Relaxed surfaces of AlCu3S4 (I-42m)

Miller indices refer to the conventional cell with roughly a = 5.2 Å, c = 10.5 Å. A slab's termination, or an adsorbate's site, needn't be the most stable one. Unless it was free, the lattice is the bulk crystal's, which may come from another functional.

A (110) slab (3 Al, 9 Cu and 12 S atoms), relaxed in r2SCAN with the first 8 atoms held:
24
Lattice="6.4364 0 0 -2.2231 6.0403 0 0 0 23.3467" pbc="T T F"
Al 0 0 10.752
S -0.027 2.265 10.752
Cu 2.107 3.02 10.752
S 2.079 5.283 10.752
Cu 3.218 0 12.593
S 3.187 2.266 12.592
Cu -1.112 3.02 12.593
S -1.143 5.287 12.594
S 0.003 2.257 6.878
S 2.096 5.258 6.878
Cu 6.192 0.17 7.544
Al 1.826 3.216 7.591
Cu -1.015 2.982 8.779
Cu 1.064 5.962 8.779
S 3.266 2.211 8.939
S -1.089 5.249 8.96
S -0.004 2.197 14.403
S 2.15 5.285 14.403
Al 2.129 3.005 14.492
Cu -2.075 5.937 14.581
Cu 3.027 0.244 15.816
Cu 5.03 3.115 15.816
S -0.972 5.167 16.32
S 3.061 2.354 16.423

A (112) slab (4 Al, 12 Cu and 16 S atoms), relaxed in r2SCAN with the first 16 atoms held:
32
Lattice="6.4364 0 0 0 7.3646 0 0 0 23.9576" pbc="T T F"
S 0.027 0 10.092
S 3.249 1.84 10.094
S 0.028 3.682 10.09
S 3.249 5.524 10.094
Cu 4.33 0 10.847
Cu 1.112 1.841 10.847
Al 4.33 3.682 10.847
Cu 1.112 5.523 10.847
S 4.358 0 13.11
S 1.143 1.842 13.114
S 4.356 3.682 13.112
S 1.143 5.522 13.114
Al 2.223 0 13.867
Cu 5.441 1.841 13.867
Cu 2.223 3.682 13.867
Cu 5.441 5.523 13.867
S 2.169 0 7.08
S 5.394 1.845 7.088
S 5.394 5.52 7.088
S 2.164 3.682 7.269
Al 0.029 0 7.804
Cu 3.25 1.843 7.798
Cu 0.045 3.682 7.796
Cu 3.25 5.521 7.798
Al 0.091 3.682 15.493
Cu 0.125 0 16.146
S 2.296 0 16.129
Cu 3.344 1.915 16.083
Cu 3.344 5.45 16.083
S 5.492 1.877 16.274
S 2.145 3.682 16.322
S 5.492 5.487 16.274

A (102) slab (6 Al, 18 Cu and 24 S atoms), relaxed in r2SCAN:
48
Lattice="5.2075 0 0 0 14.8305 0 0 0 23.4125" pbc="T T F"
S 3.916 1.825 6.825
S 3.88 13.027 6.829
S 3.973 5.569 7
S 4.094 9.373 7.076
Cu 4.916 3.649 7.526
Cu 4.92 7.457 7.501
Al 4.853 0.005 7.569
Cu 4.964 11.276 7.588
Cu 2.712 1.912 8.767
Al 2.689 5.62 8.83
Cu 2.765 9.321 8.835
Cu 2.69 12.989 8.787
S 1.389 3.758 8.931
S 1.382 7.495 8.937
S 1.369 0.033 8.959
S 1.387 11.128 9.017
S 3.907 1.924 10.731
S 3.94 5.635 10.737
Cu 0 0.053 10.791
Cu 0.034 3.76 10.755
Cu 0.089 7.473 10.818
S 3.923 9.294 10.806
Al 0.005 11.164 10.832
S 3.891 13.013 10.76
Al 2.609 1.939 12.58
S 1.32 3.81 12.606
Cu 2.693 5.63 12.594
Cu 2.604 13.05 12.622
S 1.288 0.09 12.652
S 1.336 7.468 12.675
Cu 2.638 9.343 12.657
S 1.303 11.179 12.682
S 3.99 1.975 14.395
S 3.985 5.608 14.476
S 3.993 9.345 14.482
S 3.973 13.07 14.453
Cu 0.087 0.114 14.626
Cu 0.161 3.782 14.578
Al 0.085 7.483 14.583
Cu 0.109 11.191 14.645
Cu 2.361 1.827 15.824
Al 2.249 13.098 15.844
Cu 2.316 5.646 15.912
Cu 2.312 9.454 15.887
S 1.49 3.73 16.337
S 1.37 7.534 16.412
S 1.276 0.076 16.583
S 1.313 11.278 16.588

A (101) slab (6 Al, 18 Cu and 24 S atoms), relaxed in r2SCAN with the first 18 atoms held:
48
Lattice="6.4364 0 0 -2.2231 9.5248 0 0 0 28.151" pbc="T T F"
Cu 4.33 3.779 11.74
Cu 0 8.541 11.74
S 1.143 0.917 12.324
S 3.249 5.68 12.324
Cu 5.441 0.44 12.908
Cu 1.112 5.203 12.908
S 4.358 2.344 13.49
S 0.028 7.106 13.49
Al 2.223 1.864 14.076
Al 4.33 6.626 14.076
S 1.143 3.766 14.661
S 3.249 8.529 14.661
Cu 5.441 3.287 15.243
Cu 1.112 8.05 15.243
S 2.25 0.428 15.827
S 4.356 5.19 15.827
Cu 2.223 4.711 16.411
Cu -2.107 9.473 16.411
S 3.34 0.361 7.425
S -0.937 4.415 7.642
Cu 1.634 7.911 7.995
Cu 3.587 4.468 8.542
Cu -0.627 9.186 8.615
S 0.133 1.389 8.749
S 2.049 6.015 8.876
Al 4.422 0.99 9.294
Al -0.11 5.522 9.366
S 3.251 2.838 10.028
S -1.118 7.52 9.993
Cu 1.1 2.308 10.528
Cu 3.146 7.14 10.552
S 2.131 9.083 11.114
S 0.032 4.192 11.215
S 5.398 1.804 16.922
S 1.211 6.658 17.051
Cu 3.302 1.345 17.611
Cu -0.92 6.079 17.617
S 2.089 3.202 18.134
S 4.476 8.034 18.146
Al -0.055 2.633 18.802
Al 2.31 7.634 18.846
S 5.258 4.54 19.317
S 1.195 9.513 19.373
Cu 2.969 4.636 19.556
Cu -0.98 9.45 19.558
Cu 0.568 5.523 20.067
S -0.18 1.214 20.492
S 2.397 6.414 20.724

A (213) slab (6 Al, 18 Cu and 24 S atoms), relaxed in r2SCAN with the first 18 atoms held:
48
Lattice="6.4364 0 0 2.1067 11.4523 0 0 0 25.5491" pbc="T T F"
Cu 5.441 0.183 10.711
S 1.143 3.933 10.954
Cu 2.223 1.959 11.196
S 4.358 5.711 11.437
Cu 5.441 3.735 11.682
S 7.579 7.487 11.926
Al 2.223 5.511 12.167
S 4.356 9.262 12.409
Cu 5.441 7.287 12.653
S 7.579 11.037 12.896
Cu 2.223 9.063 13.138
S 2.251 1.362 13.379
Cu 5.441 10.839 13.624
S 5.472 3.138 13.868
Al 6.553 1.163 14.109
S 2.25 4.914 14.352
Cu 3.335 2.939 14.595
S 5.472 6.688 14.839
S 3.441 1.484 6.712
S 6.657 2.943 7.578
Cu 5.986 11.348 8.041
Cu 1.688 1.306 8.051
S 3.385 4.781 8.057
Al 4.487 2.828 8.209
Cu 1.245 4.541 8.744
S 6.546 6.403 8.706
S 3.293 8.27 8.919
Cu 4.441 6.352 9.237
S 6.46 9.953 9.576
Cu 7.648 7.994 9.701
S 1.132 0.359 9.979
Al 4.282 9.779 10.211
S 4.374 2.166 10.429
Cu 6.549 4.685 15.174
S 2.134 8.363 15.3
Cu 3.344 6.44 15.667
S 5.469 10.244 15.843
Cu 3.29 10.066 15.96
Al 6.469 8.231 16.195
S 0.243 0.591 16.313
Cu 4.496 0.529 16.472
Cu 1.332 2.402 16.833
S 3.515 2.425 16.949
Al 4.56 4.358 17.184
S 6.763 4.229 17.455
S 3.479 6.093 17.926
Cu 1.288 6.163 17.979
S 6.355 7.753 18.334

A (111) slab (6 Al, 18 Cu and 24 S atoms), relaxed in r2SCAN with the first 20 atoms held:
48
Lattice="7.3646 0 0 -3.6823 11.1817 0 0 0 24.1353" pbc="T T F"
Cu 1.841 1.886 10.112
Cu 5.523 1.886 10.112
S -1.842 8.725 10.547
S 1.842 8.725 10.547
Al 0 9.969 10.981
Cu 3.682 9.969 10.981
S 0 5.623 11.414
S 3.682 5.622 11.416
Cu -1.841 6.87 11.85
Cu 1.841 6.87 11.85
S 1.842 2.528 12.285
S 5.522 2.528 12.285
Al 0 3.772 12.719
Cu 3.682 3.772 12.719
S 0 10.606 13.154
S 3.682 10.607 13.152
Cu 1.841 0.673 13.588
Cu 5.523 0.673 13.588
S -1.84 7.512 14.024
S 1.84 7.512 14.024
S -1.848 9.861 6.926
S 1.848 9.861 6.926
Cu 0 10.626 7.843
Al 3.682 10.561 7.857
S 3.682 6.784 7.957
S 0 6.82 8.117
Cu -1.831 8.023 8.321
Cu 1.831 8.023 8.321
S 1.84 3.724 8.799
S 5.525 3.724 8.799
Cu 0 4.939 9.218
Al 3.682 4.941 9.241
S 3.682 0.649 9.679
S 0 0.666 9.67
Al 3.682 8.75 14.496
Cu 0 8.783 14.625
Cu 1.863 5.481 14.765
Cu 5.502 5.481 14.765
S 0 4.339 14.926
S 3.682 4.326 15.058
Al 3.682 2.12 15.152
Cu 0 2.245 15.533
S 1.852 1.181 15.94
S 5.512 1.181 15.94
Cu -1.771 10.225 16.48
Cu 1.771 10.225 16.48
S 3.682 9.168 16.688
S 0 9.068 16.82

A (211) slab (5 Al, 15 Cu and 20 S atoms), relaxed in r2SCAN with the first 16 atoms held:
40
Lattice="6.4364 0 0 0.1164 9.7801 0 0 0 25.2276" pbc="T T F"
Cu 5.441 4.903 10.481
S 3.304 5.6 10.766
Al 4.33 1.411 11.05
S 2.195 2.113 11.335
Cu 3.335 7.7 11.618
S 1.197 8.399 11.901
Cu 2.223 4.209 12.187
S 0.09 4.909 12.471
Cu 1.112 0.718 12.756
S 5.41 1.416 13.04
Al 0.116 7.007 13.324
S 4.418 7.709 13.609
Cu 5.441 3.516 13.893
S 3.304 4.215 14.175
Cu 4.33 0.025 14.461
S 2.196 0.725 14.746
S 3.072 7.001 7.07
S 1.997 3.611 7.631
Cu 4.983 6.902 7.99
Cu 3.856 3.099 8.485
Cu 3.164 8.655 8.506
S 1.205 0.034 8.556
Al 2.282 5.579 8.655
Cu 1.306 2.111 9.21
S 0.193 6.311 9.187
S 5.556 2.748 9.688
Cu 0.191 8.475 9.863
S 4.462 9.103 10.229
Cu 3.386 6.292 15.135
S 1.214 7.033 15.336
Al 2.185 2.799 15.609
S 0.092 3.618 15.959
Cu 1.435 9.075 16.249
Cu 6.08 5.79 16.32
S 5.622 0.093 16.4
Cu 5.063 2.214 16.782
Al 4.102 8.605 17.092
S 4.208 6.446 17.321
S 3.077 2.209 17.713
S 2.444 0.163 18.098

A (110) slab (6 Al, 18 Cu and 24 S atoms), relaxed in r2SCAN:
48
Lattice="7.3646 0 0 0 10.558 0 0 0 25.1868" pbc="T T F"
S 1.868 1.355 6.853
S 5.496 1.355 6.853
Cu 0 0.426 7.493
Al 3.682 0.41 7.553
Cu 1.85 2.617 8.791
Cu 5.514 2.617 8.791
S 3.682 9.104 8.755
S 3.682 3.942 8.873
S 0 9.244 8.859
S 0 3.787 8.986
Cu 1.824 8.142 9.4
Cu 5.541 8.142 9.4
Al 0 0.015 10.723
S 1.865 1.309 10.719
S 5.5 1.309 10.719
Cu 0 5.09 10.714
Cu 3.682 10.487 10.682
Al 3.682 5.126 10.751
S 1.823 6.45 10.779
S 5.542 6.45 10.779
S 0 9.179 12.529
S 3.682 9.178 12.52
Cu 1.831 2.564 12.603
Cu 5.534 2.564 12.603
Cu 1.831 7.843 12.584
Cu 5.534 7.843 12.584
S 0 3.9 12.657
S 3.682 3.899 12.666
S 1.823 1.171 14.407
S 5.542 1.171 14.407
Al 3.682 10.405 14.436
Cu 3.682 5.208 14.505
Al 0 5.294 14.464
S 1.865 6.588 14.467
S 5.5 6.588 14.467
Cu 0 10.369 14.473
Cu 1.824 2.863 15.787
Cu 5.541 2.863 15.787
S 0 9.066 16.201
S 0 3.965 16.327
S 3.682 9.221 16.314
S 3.682 3.825 16.432
Cu 1.85 7.896 16.396
Cu 5.514 7.896 16.396
Al 3.682 5.689 17.634
Cu 0 5.705 17.694
S 1.868 6.634 18.334
S 5.496 6.634 18.334
